Relaxed structures: F-43m Li2AgSb(110) on P21/c La2SiO5(010)

4 cells of Li2AgSb(110) on 2 of La2SiO5(010), with [1-10] along [100]; the film is strained by +1.2% and −0.6% in the plane and −0.2% along its normal. The learned potential PET-MAD placed the film on the substrate, for up to three pairs of terminations. DFT then relaxed up to 6 Å on each side of the interface, with the rest of the substrate held and the rest of the film rigid, and the same atoms of each slab alone.

The interface (40 Ag, 40 La, 80 Li, 100 O, 40 Sb and 20 Si atoms), relaxed in r2SCAN+rVV10:
320
Lattice="-2.962 8.7938 0 -14.0234 0 0 0 0 56" pbc="T T F"
O -14.304 3.738 7.37
O -7.292 3.738 7.37
O -14.206 1.078 8.157
O -7.194 1.078 8.157
O -12.997 7.808 8.167
O -5.986 7.808 8.167
La -15.125 8.633 8.214
La -8.114 8.633 8.214
La -13.105 5.48 8.417
La -6.093 5.48 8.417
Si -14.403 2.646 8.525
Si -7.391 2.646 8.525
O -15.271 6.298 8.602
O -8.259 6.298 8.602
O -10.758 5.423 8.954
O -3.746 5.423 8.954
O -8.732 2.623 9.524
O -1.72 2.623 9.524
O -13.217 3.132 9.582
O -6.206 3.132 9.582
Si -9.469 6.111 9.672
Si -2.457 6.111 9.672
La -8.865 0.142 9.849
La -1.853 0.142 9.849
O -11.228 0.94 9.971
O -4.216 0.94 9.971
O -9.674 7.703 10.085
O -2.663 7.703 10.085
La -10.927 3.392 10.364
La -3.915 3.392 10.364
O -9.116 5.214 10.972
O -2.104 5.214 10.972
O -12.694 5.254 11.008
O -5.683 5.254 11.008
La -14.498 3.397 11.73
La -7.487 3.397 11.73
La -12.448 0.075 11.915
La -5.437 0.075 11.915
O -7.677 0.999 11.891
O -0.666 0.999 11.891
O -13.076 7.767 11.867
O -6.064 7.767 11.867
O -12.306 2.571 12.342
O -5.294 2.571 12.342
Si -12.902 6.204 12.288
Si -5.89 6.204 12.288
O -9.832 3.191 12.607
O -2.82 3.191 12.607
O -14.154 5.59 13.146
O -7.142 5.59 13.146
O -11.675 6.218 13.396
O -4.664 6.218 13.396
Si -11.109 2.626 13.45
Si -4.097 2.626 13.45
O -16.326 7.8 13.814
O -9.314 7.8 13.814
La -11.579 8.693 13.801
La -4.567 8.693 13.801
O -10.912 1.05 13.859
O -3.9 1.05 13.859
La -9.478 5.372 14.02
La -2.466 5.372 14.02
O -11.347 3.582 14.722
O -4.335 3.582 14.722
O -14.853 3.582 14.761
O -7.841 3.582 14.761
La -12.984 5.372 15.462
La -5.972 5.372 15.462
O -7.406 1.05 15.623
O -0.394 1.05 15.623
O -12.82 7.8 15.668
O -5.808 7.8 15.668
La -15.085 8.693 15.681
La -8.073 8.693 15.681
Si -14.614 2.626 16.032
Si -7.603 2.626 16.032
O -15.181 6.218 16.086
O -8.17 6.218 16.086
O -10.648 5.59 16.336
O -3.637 5.59 16.336
O -13.349 3.204 16.897
O -6.337 3.204 16.897
O -8.816 2.575 17.147
O -1.804 2.575 17.147
Si -9.383 6.167 17.201
Si -2.371 6.167 17.201
La -8.912 0.101 17.552
La -1.9 0.101 17.552
O -11.177 0.994 17.565
O -4.165 0.994 17.565
O -16.591 7.744 17.61
O -9.579 7.744 17.61
La -11.013 3.422 17.771
La -4.002 3.422 17.771
O -12.65 5.212 18.511
O -9.144 5.212 18.472
O -5.638 5.212 18.511
O -2.132 5.212 18.472
La -14.519 3.422 19.213
La -7.508 3.422 19.213
La -12.418 0.101 19.432
La -5.406 0.101 19.432
O -7.671 0.994 19.419
O -0.659 0.994 19.419
O -13.085 7.744 19.374
O -6.074 7.744 19.374
O -12.322 2.575 19.837
O -5.31 2.575 19.837
Si -12.888 6.167 19.783
Si -5.877 6.167 19.783
O -9.843 3.204 20.087
O -2.831 3.204 20.087
O -14.154 5.571 20.64
O -7.118 5.505 20.675
Si -4.086 2.618 20.947
O -11.677 6.235 20.889
O -4.665 6.235 20.894
Si -11.108 2.613 20.95
O -10.94 1.034 21.334
O -3.879 1.044 21.34
O -16.299 7.777 21.335
O -9.364 7.851 21.314
La -4.518 8.728 21.33
La -11.599 8.759 21.372
La -2.462 5.383 21.531
La -9.52 5.393 21.57
O -11.345 3.622 22.182
O -4.328 3.562 22.23
O -14.9 3.51 22.277
La -12.996 5.351 22.886
La -5.979 5.473 22.935
O -8.517 3.583 23.028
O -14.287 1.021 23.142
O -12.769 7.678 23.195
O -5.715 7.837 23.222
La -8.092 8.746 23.195
O -7.336 1.2 23.291
La -15.065 8.66 23.308
Si -14.497 2.593 23.549
O -8.166 6.35 23.513
O -15.231 6.172 23.644
O -3.713 5.622 23.877
O -10.643 5.718 23.857
Si -7.592 2.672 23.998
O -10.578 1.238 24.236
O -13.228 3.318 24.296
O -6.27 3.569 24.394
O -1.604 2.487 24.74
Si -9.323 6.263 24.694
Si -2.423 6.133 24.763
O -4.057 1.02 24.891
La -10.649 3.34 24.86
La -3.869 3.288 24.989
La -1.895 0.041 25.113
La -11.84 8.714 25.084
O -9.516 7.814 25.176
O -2.618 7.654 25.302
O -8.31 2.336 25.453
Li -14.545 4.005 25.63
O -8.985 5.177 25.829
O -2.16 5.021 25.904
Li -7.248 4.33 26.113
Li -5.171 0.293 26.332
Li -16.133 7.719 27.204
Sb -12.715 5.256 27.394
Li -8.119 2.135 27.538
Sb -11.149 0.812 27.591
Li -9.246 5.989 27.556
Sb -6.443 7.306 27.57
Li -1.795 4.689 27.734
Sb -5.151 2.894 27.85
Li -13.322 2.468 27.893
Ag -2.864 1.275 28.048
Ag -4.373 5.591 27.963
Ag -10.716 3.494 28.132
Ag -12.018 7.818 28.096
Li -4.814 7.929 29.785
Li -4.541 0.67 29.933
Li -5.971 5.008 29.922
Li -11.239 5.718 29.912
Sb -2.501 6.296 29.947
Li -13.779 7.305 29.94
Ag -12.843 0.258 29.953
Li -9.634 1.278 29.968
Sb -1.047 1.949 29.965
Li -3.438 3.528 29.97
Sb -8.833 4.107 29.984
Ag -14.181 4.622 29.954
Ag -7.977 6.79 30
Sb -10.245 8.431 29.995
Ag -6.682 2.354 30.144
Li -12.018 2.871 30.308
Li -5.799 0.228 32.309
Sb -11.243 0.78 32.308
Ag -2.662 1.325 32.309
Li -8.107 1.877 32.309
Li -13.551 2.427 32.309
Sb -4.972 2.978 32.308
Ag -10.415 3.523 32.309
Li -1.836 4.076 32.309
Li -7.28 4.625 32.309
Sb -12.724 5.177 32.308
Ag -4.143 5.722 32.309
Li -9.588 6.274 32.309
Li -15.032 6.824 32.309
Sb -6.453 7.375 32.308
Ag -11.896 7.92 32.309
Li -3.317 8.473 32.309
Ag -12.81 0.226 34.63
Li -4.231 0.778 34.63
Li -9.675 1.328 34.63
Sb -1.096 1.879 34.63
Ag -6.538 2.424 34.63
Li -11.983 2.976 34.63
Li -3.404 3.526 34.63
Sb -8.848 4.077 34.63
Ag -14.291 4.623 34.63
Li -5.712 5.175 34.63
Li -11.156 5.725 34.63
Sb -2.577 6.276 34.63
Ag -8.02 6.821 34.63
Li -13.464 7.373 34.63
Li -4.885 7.923 34.63
Sb -10.329 8.474 34.63
Li -5.799 0.228 36.952
Sb -11.243 0.78 36.951
Ag -2.662 1.325 36.952
Li -8.107 1.877 36.952
Li -13.551 2.427 36.952
Sb -4.972 2.978 36.951
Ag -10.415 3.523 36.952
Li -1.836 4.076 36.952
Li -7.28 4.625 36.952
Sb -12.724 5.177 36.951
Ag -4.143 5.722 36.952
Li -9.588 6.274 36.952
Li -15.032 6.824 36.952
Sb -6.453 7.375 36.951
Ag -11.896 7.92 36.952
Li -3.317 8.473 36.952
Ag -12.81 0.226 39.273
Li -4.231 0.778 39.273
Li -9.675 1.328 39.273
Sb -1.096 1.879 39.273
Ag -6.538 2.424 39.273
Li -11.983 2.976 39.273
Li -3.404 3.526 39.273
Sb -8.848 4.077 39.273
Ag -14.291 4.623 39.273
Li -5.712 5.175 39.273
Li -11.156 5.725 39.273
Sb -2.577 6.276 39.273
Ag -8.02 6.821 39.273
Li -13.464 7.373 39.273
Li -4.885 7.923 39.273
Sb -10.329 8.474 39.273
Li -5.799 0.228 41.595
Sb -11.243 0.78 41.595
Ag -2.662 1.325 41.595
Li -8.107 1.877 41.595
Li -13.551 2.427 41.595
Sb -4.972 2.978 41.595
Ag -10.415 3.523 41.595
Li -1.836 4.076 41.595
Li -7.28 4.625 41.595
Sb -12.724 5.177 41.595
Ag -4.143 5.722 41.595
Li -9.588 6.274 41.595
Li -15.032 6.824 41.595
Sb -6.453 7.375 41.595
Ag -11.896 7.92 41.595
Li -3.317 8.473 41.595
Ag -12.81 0.226 43.917
Li -4.231 0.778 43.916
Li -9.675 1.328 43.917
Sb -1.096 1.879 43.916
Ag -6.538 2.424 43.917
Li -11.983 2.976 43.916
Li -3.404 3.526 43.917
Sb -8.848 4.077 43.916
Ag -14.291 4.623 43.917
Li -5.712 5.175 43.916
Li -11.156 5.725 43.917
Sb -2.577 6.276 43.916
Ag -8.02 6.821 43.917
Li -13.464 7.373 43.916
Li -4.885 7.923 43.917
Sb -10.329 8.474 43.916
Li -8.209 1.834 46.104
Li -1.938 4.033 46.104
Li -9.69 6.231 46.104
Li -3.419 8.43 46.104
Li -5.919 0.182 46.243
Li -13.671 2.381 46.243
Li -7.4 4.579 46.243
Li -15.152 6.778 46.243
Sb -11.196 0.805 46.28
Ag -2.589 1.351 46.269
Sb -4.925 3.003 46.28
Ag -10.341 3.55 46.269
Sb -12.677 5.202 46.28
Ag -4.07 5.748 46.269
Sb -6.406 7.4 46.28
Ag -11.822 7.947 46.269
Ag -13.025 0.158 48.249
Ag -6.754 2.356 48.249
Ag -14.506 4.555 48.249
Ag -8.235 6.753 48.249
Li -4.366 0.751 48.342
Li -12.118 2.949 48.342
Li -5.847 5.148 48.342
Li -13.599 7.346 48.342
Li -9.448 1.433 48.596
Li -3.176 3.631 48.596
Li -10.929 5.83 48.596
Li -4.657 8.028 48.596
Sb -1.094 1.896 48.684
Sb -8.846 4.094 48.684
Sb -2.575 6.293 48.684
Sb -10.327 8.491 48.684

The strained slab of F-43m Li2AgSb(110) alone (40 Ag, 80 Li and 40 Sb atoms), relaxed in r2SCAN+rVV10:
160
Lattice="-2.962 8.7938 0 -14.0234 0 0 0 0 35.84" pbc="T T F"
Li -4.664 0.632 6.644
Li -13.872 7.237 6.626
Sb -11.267 0.73 8.041
Sb -4.969 2.932 8.035
Sb -12.771 5.204 8.04
Sb -6.481 7.409 8.036
Li -13.351 2.508 8.169
Li -7.061 4.706 8.22
Li -7.98 1.75 8.424
Ag -10.662 3.426 8.443
Li -1.834 4.307 8.406
Li -9.555 6.468 8.417
Li -3.171 8.295 8.402
Ag -2.709 1.296 8.476
Ag -4.42 5.616 8.469
Ag -12.023 7.87 8.551
Li -4.846 0.555 9.749
Li -14.177 7.115 9.714
Sb -8.84 4.085 10.417
Li -9.805 1.107 10.483
Sb -0.991 1.921 10.477
Ag -6.481 2.524 10.548
Li -3.511 3.297 10.475
Li -11.377 5.812 10.483
Sb -2.622 6.263 10.491
Li -5.093 8.03 10.478
Sb -10.268 8.499 10.532
Ag -12.751 0.275 10.563
Ag -14.218 4.62 10.562
Ag -7.921 6.778 10.551
Li -12.004 2.968 10.694
Li -5.686 5.183 10.739
Li -5.774 0.234 12.842
Sb -11.219 0.785 12.841
Ag -2.638 1.331 12.842
Li -8.082 1.883 12.841
Li -13.526 2.432 12.842
Sb -4.948 2.984 12.841
Ag -10.39 3.529 12.842
Li -1.811 4.081 12.841
Li -7.255 4.631 12.842
Sb -12.7 5.182 12.841
Ag -4.119 5.727 12.842
Li -9.563 6.279 12.841
Li -15.007 6.829 12.842
Sb -6.429 7.381 12.841
Ag -11.871 7.926 12.842
Li -3.292 8.478 12.841
Ag -12.785 0.231 15.163
Li -4.206 0.783 15.163
Li -9.65 1.333 15.163
Sb -1.071 1.884 15.163
Ag -6.514 2.43 15.163
Li -11.958 2.982 15.163
Li -3.379 3.532 15.163
Sb -8.824 4.083 15.163
Ag -14.266 4.628 15.163
Li -5.687 5.18 15.163
Li -11.131 5.73 15.163
Sb -2.553 6.281 15.163
Ag -7.995 6.827 15.163
Li -13.439 7.379 15.163
Li -4.86 7.928 15.163
Sb -10.305 8.48 15.163
Li -5.774 0.234 17.485
Sb -11.219 0.785 17.485
Ag -2.638 1.331 17.485
Li -8.082 1.883 17.485
Li -13.526 2.432 17.485
Sb -4.948 2.984 17.485
Ag -10.39 3.529 17.485
Li -1.811 4.081 17.485
Li -7.255 4.631 17.485
Sb -12.7 5.182 17.485
Ag -4.119 5.727 17.485
Li -9.563 6.279 17.485
Li -15.007 6.829 17.485
Sb -6.429 7.381 17.485
Ag -11.871 7.926 17.485
Li -3.292 8.478 17.485
Ag -12.785 0.231 19.806
Li -4.206 0.783 19.806
Li -9.65 1.333 19.807
Sb -1.071 1.884 19.806
Ag -6.514 2.43 19.806
Li -11.958 2.982 19.806
Li -3.379 3.532 19.807
Sb -8.824 4.083 19.806
Ag -14.266 4.628 19.806
Li -5.687 5.18 19.806
Li -11.131 5.73 19.807
Sb -2.553 6.281 19.806
Ag -7.995 6.827 19.806
Li -13.439 7.379 19.806
Li -4.86 7.928 19.807
Sb -10.305 8.48 19.806
Li -5.774 0.234 22.128
Sb -11.219 0.785 22.128
Ag -2.638 1.331 22.128
Li -8.082 1.883 22.128
Li -13.526 2.432 22.128
Sb -4.948 2.984 22.128
Ag -10.39 3.529 22.128
Li -1.811 4.081 22.128
Li -7.255 4.631 22.128
Sb -12.7 5.182 22.128
Ag -4.119 5.727 22.128
Li -9.563 6.279 22.128
Li -15.007 6.829 22.128
Sb -6.429 7.381 22.128
Ag -11.871 7.926 22.128
Li -3.292 8.478 22.128
Ag -12.785 0.231 24.45
Li -4.206 0.783 24.45
Li -9.65 1.333 24.45
Sb -1.071 1.884 24.449
Ag -6.514 2.43 24.45
Li -11.958 2.982 24.45
Li -3.379 3.532 24.45
Sb -8.824 4.083 24.449
Ag -14.266 4.628 24.45
Li -5.687 5.18 24.45
Li -11.131 5.73 24.45
Sb -2.553 6.281 24.449
Ag -7.995 6.827 24.45
Li -13.439 7.379 24.45
Li -4.86 7.928 24.45
Sb -10.305 8.48 24.449
Li -8.184 1.84 26.637
Li -1.913 4.038 26.637
Li -9.665 6.237 26.637
Li -3.394 8.435 26.637
Li -5.894 0.188 26.776
Sb -11.172 0.81 26.813
Ag -2.564 1.357 26.802
Li -13.646 2.386 26.776
Sb -4.9 3.009 26.813
Ag -10.316 3.555 26.802
Li -7.375 4.585 26.776
Sb -12.653 5.207 26.813
Ag -4.045 5.754 26.802
Li -15.127 6.783 26.776
Sb -6.381 7.406 26.813
Ag -11.797 7.952 26.802
Ag -13 0.163 28.782
Ag -6.729 2.362 28.782
Ag -14.481 4.56 28.782
Ag -8.21 6.759 28.782
Li -4.341 0.756 28.875
Li -12.093 2.955 28.875
Li -5.822 5.153 28.875
Li -13.574 7.352 28.875
Li -9.423 1.438 29.129
Li -3.152 3.637 29.129
Li -10.904 5.835 29.129
Li -4.633 8.034 29.129
Sb -1.069 1.901 29.218
Sb -8.821 4.1 29.218
Sb -2.55 6.298 29.218
Sb -10.302 8.497 29.218
